Relaxed point defects in RhScV2O8 (C2/m)

Each is one defect in a periodic cell, named by the atoms that it adds and removes. Nearby atoms may have rearranged, and its site needn't be the most stable one. Unless it was free, the lattice is the bulk crystal's, which may come from another functional.

N in place of one O atom (NO47Rh6Sc6V12, charge +1, atomic moments summing to 1.7 μB), loosely relaxed in r2SCAN:
72
Lattice="-4.2081 -8.5022 -0.0246 8.4124 0 -6.1974 8.4202 0 6.296" pbc="T T T"
O 4.021 -7.157 -4.728
O 8.24 -4.298 -4.714
V 7.216 -2.836 -4.733
O 8.231 -1.344 -4.702
O 2.084 -5.669 -3.365
O 6.329 -8.497 -3.287
O 6.296 -2.84 -3.344
Sc 4.189 -8.496 -3.065
Sc 8.424 -5.623 -3.053
Sc 4.212 -2.828 -3.109
O 2.131 -8.498 -2.871
O 6.34 -5.659 -2.838
O 10.546 -2.829 -2.81
V 1.206 -8.501 -1.48
O 4.39 -7.126 -1.475
O 0.176 -7.037 -1.505
O 8.613 -7.032 -1.461
O 0.185 -4.311 -1.496
O 4.393 -4.185 -1.474
V 1.202 -2.843 -1.487
O 4.386 -1.461 -1.484
O 8.6 -1.36 -1.452
V 9.627 -8.501 -1.426
V 5.415 -5.659 -1.448
O 8.601 -4.291 -1.435
V 9.627 -2.826 -1.417
O 12.818 -1.465 -1.432
O 2.236 -8.499 -0.161
O -1.959 -5.7 -0.192
O 2.248 -2.802 -0.177
O 6.452 -5.667 -0.134
O 10.662 -2.827 -0.102
O 14.886 0 -0.088
Rh 4.208 -8.498 0.02
Rh 0.012 -5.671 -0.011
Rh 8.42 -5.671 0.049
Rh 4.217 -2.825 0.012
Rh 0.062 -0.002 -0.006
Rh 12.63 -2.831 0.074
O 6.177 -8.5 0.203
O 1.979 -5.657 0.161
O 10.388 -5.664 0.231
O 6.182 -2.834 0.191
N 1.819 -0.002 0.233
O 14.6 -2.842 0.251
V -1.149 -8.494 1.549
O 4.028 -7.127 1.512
O -0.201 -7.018 1.508
O 8.236 -7.038 1.542
V 3.01 -5.656 1.483
V 11.425 -5.665 1.543
O 8.233 -4.31 1.546
O 4.033 -4.191 1.511
V 7.213 -2.84 1.512
O 3.993 -1.476 1.533
O 8.236 -1.372 1.533
V 11.418 -0.002 1.545
O 12.445 -4.2 1.564
O 12.446 -1.467 1.569
O 2.084 -5.662 2.871
O 6.286 -2.835 2.899
O 10.495 -0.003 2.939
Sc 8.414 -0.001 3.122
Sc 8.42 -5.68 3.157
Sc 4.213 -2.868 3.162
O 2.126 -8.499 3.376
O 6.328 -5.663 3.402
O 10.536 -2.839 3.42
O 4.389 -7.154 4.767
V 5.416 -5.672 4.793
O 4.398 -4.21 4.784
O 8.6 -1.354 4.79

N in place of one O atom (NO47Rh6Sc6V12, atomic moments summing to 0.8 μB), loosely relaxed in r2SCAN:
72
Lattice="-4.2081 -8.5022 -0.0246 8.4124 0 -6.1974 8.4202 0 6.296" pbc="T T T"
O 4.007 -7.143 -4.722
O 8.238 -4.288 -4.707
V 7.208 -2.83 -4.73
O 8.216 -1.35 -4.704
O 2.076 -5.664 -3.362
O 6.288 -2.835 -3.339
O 10.496 -0.005 -3.25
Sc 4.223 -8.501 -3.084
Sc 8.419 -5.666 -3.088
Sc 4.209 -2.83 -3.101
O 2.132 -8.497 -2.855
O 6.339 -5.665 -2.85
O 10.543 -2.839 -2.818
V 1.205 -8.5 -1.47
O 4.387 -7.133 -1.473
O 0.18 -7.031 -1.502
O 8.602 -7.03 -1.461
V 5.415 -5.668 -1.46
O 0.182 -4.295 -1.519
O 8.598 -4.302 -1.452
O 4.394 -4.203 -1.496
V 1.208 -2.838 -1.491
O 4.39 -1.467 -1.479
V 9.62 -2.838 -1.428
O 12.807 -1.469 -1.432
O 8.594 -1.372 -1.449
V 13.826 0 -1.403
O -1.963 -5.656 -0.197
O 2.246 -2.841 -0.178
O 10.641 -8.5 -0.111
O 6.448 -5.665 -0.141
O 10.655 -2.836 -0.11
O 6.446 0.001 -0.127
Rh -4.154 -8.495 -0.026
Rh 0.007 -5.657 -0.006
Rh 8.417 -5.668 0.042
Rh 4.215 -2.84 0.018
Rh 8.417 -0.001 0.046
Rh 12.624 -2.833 0.068
O 1.975 -5.659 0.174
O 10.386 -5.664 0.228
O 6.183 -2.839 0.202
O 14.594 -2.835 0.249
O 10.389 -0.001 0.228
N -2.338 -8.499 0.275
V -1.176 -8.495 1.539
O 4.031 -7.135 1.518
O -0.162 -7.005 1.491
O 8.236 -7.034 1.541
V 3.009 -5.665 1.492
V 11.419 -5.663 1.545
O 8.235 -4.308 1.545
O 4.035 -4.203 1.517
V 7.216 -2.838 1.52
O 4.043 -1.49 1.513
O 8.24 -1.368 1.544
V 11.424 0 1.544
O 12.445 -4.199 1.564
O 12.444 -1.469 1.568
O 6.293 -8.501 2.912
O 2.091 -5.665 2.885
O 6.296 -2.84 2.911
Sc 4.209 -8.499 3.125
Sc 4.211 -2.825 3.129
Sc 8.415 -5.674 3.167
O 2.138 -8.5 3.381
O 6.333 -5.663 3.397
O 10.548 -2.827 3.414
O 4.398 -7.139 4.771
V 5.415 -5.658 4.79
O 4.394 -4.196 4.767
O 8.614 -1.352 4.793
